Relaxed surfaces of LiSiGaSe4 (I-4)

Miller indices refer to the conventional cell with roughly a = 5.7 Å, c = 10.2 Å. A slab's termination, or an adsorbate's site, needn't be the most stable one. Unless it was free, the lattice is the bulk crystal's, which may come from another functional.

A (101) slab (3 Ga, 3 Li, 12 Se and 3 Si atoms), relaxed in r2SCAN+rVV10 with the first 9 atoms held:
21
Lattice="5.7138 0 0 -2.8569 5.8234 0 0 0 28.3433" pbc="T T F"
Li 2.857 3.02 11.355
Se 1.263 1.13 12.009
Ga 0 5.231 12.6
Se -1.36 3.395 13.395
Si 0 1.619 13.845
Se 1.594 5.619 14.379
Se 1.36 2.155 15.597
Li 2.857 0.217 16.334
Se -1.594 4.15 16.988
Se 1.33 3.904 7.03
Se 1.421 0.191 8.029
Ga 2.558 2.227 8.123
Si -0.027 4.403 8.8
Se -1.208 2.483 9.392
Se 1.311 4.952 10.539
Ga 0.006 2.491 17.668
Se 4.387 0.566 18.268
Si 2.964 4.661 18.9
Se 1.538 2.931 19.435
Li 0.588 5.162 20.518
Se -1.878 5.14 20.84

A (100) slab (4 Ga, 4 Li, 16 Se and 4 Si atoms), relaxed in r2SCAN+rVV10:
28
Lattice="5.7138 0 0 0 10.1488 0 0 0 25.3504" pbc="T T F"
Se 4.406 6.546 6.924
Se 1.254 3.957 7.079
Li 0.181 8.23 7.968
Si 5.515 5.279 8.28
Ga 2.483 3.031 8.828
Se 1.264 6.529 9.649
Se 1.422 1.145 9.756
Se 4.44 3.858 9.815
Se 4.101 8.887 9.933
Si 2.829 0.102 11.226
Li 2.902 5.344 11.283
Ga 5.703 7.742 11.311
Se 4.187 1.49 12.402
Se 1.282 3.902 12.693
Se 1.575 8.976 12.658
Se 4.384 6.565 12.949
Ga 2.868 2.668 14.04
Li 5.669 0.269 14.067
Si 0.028 5.177 14.124
Se 4.47 3.813 15.418
Se 4.131 8.932 15.536
Se 1.434 6.219 15.595
Se 1.593 1.455 15.701
Ga 0.374 8.106 16.523
Si 3.055 0.204 17.07
Li 2.676 3.156 17.383
Se 1.603 9.031 18.271
Se 4.165 1.471 18.426

A (112) slab (4 Ga, 4 Li, 16 Se and 4 Si atoms), relaxed in r2SCAN+rVV10 with the first 10 atoms held:
28
Lattice="6.4864 0 0 0 8.0805 0 0 0 26.6997" pbc="T T F"
Si 3.97 0 11.071
Li 3.97 4.04 11.071
Ga 0.727 6.06 11.071
Se 3.852 8.012 13.348
Se 0.458 2.185 13.352
Se 0.373 5.895 13.458
Se 3.647 4.108 13.607
Li 1.453 0 14.231
Ga 4.696 2.02 14.231
Si 1.453 4.04 14.231
Se 5.522 5.853 6.868
Se 2.137 4.053 7.017
Se 5.536 2.148 7.135
Si 6.485 4.183 7.858
Li 6.238 7.886 7.989
Ga 3.464 2.547 8.151
Se 2.958 6.26 10.13
Se 6.412 3.986 10.167
Se 2.803 1.848 10.315
Se 6.166 0.096 10.493
Se 4.599 6.177 16.413
Se 1.37 4.07 16.54
Se 4.418 1.82 16.601
Se 1.175 0.178 16.829
Ga 2.301 6.252 16.784
Li 5.423 3.977 17.449
Si 5.415 8.037 17.595
Se 5.169 8.069 19.687

A (211) slab (5 Ga, 5 Li, 20 Se and 5 Si atoms), relaxed in r2SCAN+rVV10 with the first 13 atoms held:
35
Lattice="6.4864 0 0 -1.0635 10.3072 0 0 0 27.3429" pbc="T T F"
Ga 4.696 5.024 11.489
Se 2.449 5.768 11.986
Li 3.97 1.324 12.108
Se 1.571 2.163 12.392
Se 0.017 8.708 12.879
Si 1.453 4.232 13.347
Se 5.746 4.78 13.655
Ga 0.727 0.532 13.967
Se 4.965 1.277 14.464
Li 5.423 7.14 14.586
Se 3.024 7.979 14.87
Se 2.534 4.216 15.357
Si 2.906 10.048 15.825
Li 0.432 3.445 6.775
Se 4.706 4.431 6.826
Se 4.226 0.897 7.534
Si 3.86 3.078 8.326
Se 1.705 3.313 8.819
Ga 2.149 10.147 9.316
Se -0.203 10.234 9.368
Li 1.331 5.54 9.7
Se 5.497 6.675 9.89
Se 5.022 2.94 10.385
Si 5.441 8.743 10.842
Se 3.192 9.199 11.227
Se 1.762 0.269 16.163
Se 5.525 3.455 16.544
Ga 2.267 6.317 16.551
Li 1.476 2.702 16.941
Se 0.069 6.924 17.389
Se 3.735 10.086 18.031
Si 5.467 5.056 18.165
Ga 5.288 2.035 18.37
Se 3.383 5.818 18.635
Se 6.01 3.621 19.971
